Relaxed crystal structures

BaZrTeO6 (P312), relaxed in PBE0:
{"group": "P312", "cell": {"a": 5.434, "c": 5.686}, "sites": [["Ba", "1a", 0, 0, 0], ["Zr", "1d", "1/3", "2/3", 0.5], ["Te", "1f", "2/3", "1/3", 0.5], ["O", "6l", 0.3972, 0.0237, 0.3077]]}

LaZrTaO6 (P312), relaxed in PBE0:
{"group": "P312", "cell": {"a": 5.405, "c": 5.116}, "sites": [["La", "1a", 0, 0, 0], ["Zr", "1d", "1/3", "2/3", 0.5], ["Ta", "1f", "2/3", "1/3", 0.5], ["O", "6l", 0.374, 0.0138, 0.286]]}

LaZrNbO6 (P312), relaxed in PBE0:
{"group": "P312", "cell": {"a": 5.397, "c": 5.113}, "sites": [["La", "1a", 0, 0, 0], ["Zr", "1d", "1/3", "2/3", 0.5], ["Nb", "1f", "2/3", "1/3", 0.5], ["O", "6l", 0.3743, 0.0142, 0.2862]]}

YZrTaO6 (P312), relaxed in PBE0:
{"group": "P312", "cell": {"a": 5.352, "c": 4.793}, "sites": [["Y", "1a", 0, 0, 0], ["Zr", "1d", "1/3", "2/3", 0.5], ["Ta", "1f", "2/3", "1/3", 0.5], ["O", "6l", 0.3616, 0.0142, 0.2758]]}

YTaO4 (P2/c), relaxed in PBE0:
{"group": "P2/c", "cell": {"a": 5.11, "b": 5.473, "c": 5.292, "beta": 96.47}, "sites": [["Y", "2e", 0, 0.7684, 0.25], ["Ta", "2f", 0.5, 0.3074, 0.25], ["O", "4g", 0.7496, 0.0874, 0.3995], ["O", "4g", 0.2703, 0.4346, 0.4972]]}

AcZrNbO6 (P312), relaxed in PBE0:
{"group": "P312", "cell": {"a": 5.423, "c": 5.286}, "sites": [["Ac", "1a", 0, 0, 0], ["Zr", "1d", "1/3", "2/3", 0.5], ["Nb", "1f", "2/3", "1/3", 0.5], ["O", "6l", 0.3814, 0.0139, 0.2909]]}

AcZrNbO6 (P2/m), relaxed in PBE0:
{"group": "P2/m", "cell": {"a": 5.421, "b": 9.391, "c": 5.296, "beta": 90.15}, "sites": [["Ac", "1a", 0, 0, 0], ["Ac", "1e", 0.5, 0.5, 0], ["Nb", "2k", 0, 0.334, 0.5], ["Zr", "2l", 0.5, 0.1675, 0.5], ["O", "2m", 0.3728, 0, 0.2847], ["O", "2n", 0.8736, 0.5, 0.2973], ["O", "4o", 0.8235, 0.1954, 0.2887], ["O", "4o", 0.3007, 0.3203, 0.2929]]}

Ac2Zr2TaNbO12 (P2), relaxed in PBE0:
{"group": "P2", "cell": {"a": 5.414, "b": 9.42, "c": 5.308, "beta": 89.76}, "sites": [["Ac", "1a", 0, 0, 0], ["Ac", "1c", 0.5, 0.5075, 0], ["Nb", "1b", 0, 0.3392, 0.5], ["Ta", "1d", 0.5, 0.1687, 0.5], ["Zr", "1b", 0, 0.6716, 0.5], ["Zr", "1d", 0.5, 0.8357, 0.5], ["O", "2e", 0.3776, 0.0163, 0.2889], ["O", "2e", 0.8798, 0.4898, 0.2885], ["O", "2e", 0.8098, 0.1913, 0.298], ["O", "2e", 0.3103, 0.3161, 0.2982], ["O", "2e", 0.8185, 0.8181, 0.2852], ["O", "2e", 0.3187, 0.6879, 0.2858]]}

AcZrNbO6 (C2/m), relaxed in PBE0:
{"group": "I2/m", "cell": {"a": 5.421, "b": 9.393, "c": 10.594, "beta": 90.08}, "sites": [["Ac", "4i", -0.0037, 0, 0.2497], ["Nb", "4g", 0, 0.3344, 0], ["Zr", "4h", 0.5, 0.1678, 0], ["O", "4i", 0.3737, 0, 0.8922], ["O", "4i", 0.8733, 0.5, 0.8988], ["O", "8j", 0.8238, 0.1957, 0.8946], ["O", "8j", 0.3009, 0.3205, 0.8962]]}

AcZrNbO6 (P-31c), relaxed in PBE0:
{"group": "P-31c", "cell": {"a": 5.423, "c": 10.578}, "sites": [["Ac", "2b", 0, 0, 0], ["Zr", "2c", "1/3", "2/3", 0.25], ["Nb", "2d", "2/3", "1/3", 0.25], ["O", "12i", 0.3815, 0.0141, 0.1455]]}

AcZrNbO6 (P-31c), relaxed in r2SCAN:
{"group": "P-31c", "cell": {"a": 5.441, "c": 10.574}, "sites": [["Ac", "2b", 0, 0, 0], ["Zr", "2c", "1/3", "2/3", 0.25], ["Nb", "2d", "2/3", "1/3", 0.25], ["O", "12i", 0.3815, 0.0136, 0.1447]]}

AcZrNbO6 (Pna21), relaxed in PBE0:
{"group": "Pna2_1", "cell": {"a": 11.329, "b": 5.65, "c": 7.814}, "sites": [["Ac", "4a", 0.0394, 0.5401, 0.25], ["Zr", "4a", 0.1443, 0.0351, 0.9932], ["Nb", "4a", 0.1438, 0.0398, 0.503], ["O", "4a", 0.9735, 0.2198, 0.0322], ["O", "4a", 0.9772, 0.2292, 0.4671], ["O", "4a", 0.2141, 0.3773, 0.0508], ["O", "4a", 0.2052, 0.3561, 0.4442], ["O", "4a", 0.1425, 0.9579, 0.2576], ["O", "4a", 0.1246, 0.1437, 0.7415]]}

AcZrNbO6 (P21/c), relaxed in PBE0:
{"group": "P2_1/n", "cell": {"a": 5.652, "b": 11.337, "c": 7.812, "beta": 90.22}, "sites": [["Ac", "4e", 0.5399, 0.0386, 0.2518], ["Zr", "4e", 0.0355, 0.1436, 0.9924], ["Nb", "4e", 0.0371, 0.1449, 0.5029], ["O", "4e", 0.2305, 0.9781, 0.0309], ["O", "4e", 0.2181, 0.9722, 0.4656], ["O", "4e", 0.3757, 0.2151, 0.0527], ["O", "4e", 0.3574, 0.203, 0.4469], ["O", "4e", 0.958, 0.1425, 0.258], ["O", "4e", 0.1442, 0.1242, 0.7418]]}

AcZrNbO6 (P21/c), relaxed in PBE0:
{"group": "P2_1/c", "cell": {"a": 5.469, "b": 9.209, "c": 10.433, "beta": 92.57}, "sites": [["Ac", "4e", 0.2497, 0.1938, 0.0002], ["Zr", "4e", 0.2845, 0.5823, 0.2312], ["Nb", "4e", 0.215, 0.5825, 0.7638], ["O", "4e", 0.0026, 0.5395, 0.3563], ["O", "4e", 0.0837, 0.085, 0.6414], ["O", "4e", 0.1206, 0.746, 0.6422], ["O", "4e", 0.3834, 0.0742, 0.3591], ["O", "4e", 0.3857, 0.7382, 0.8512], ["O", "4e", 0.4855, 0.5375, 0.6414]]}
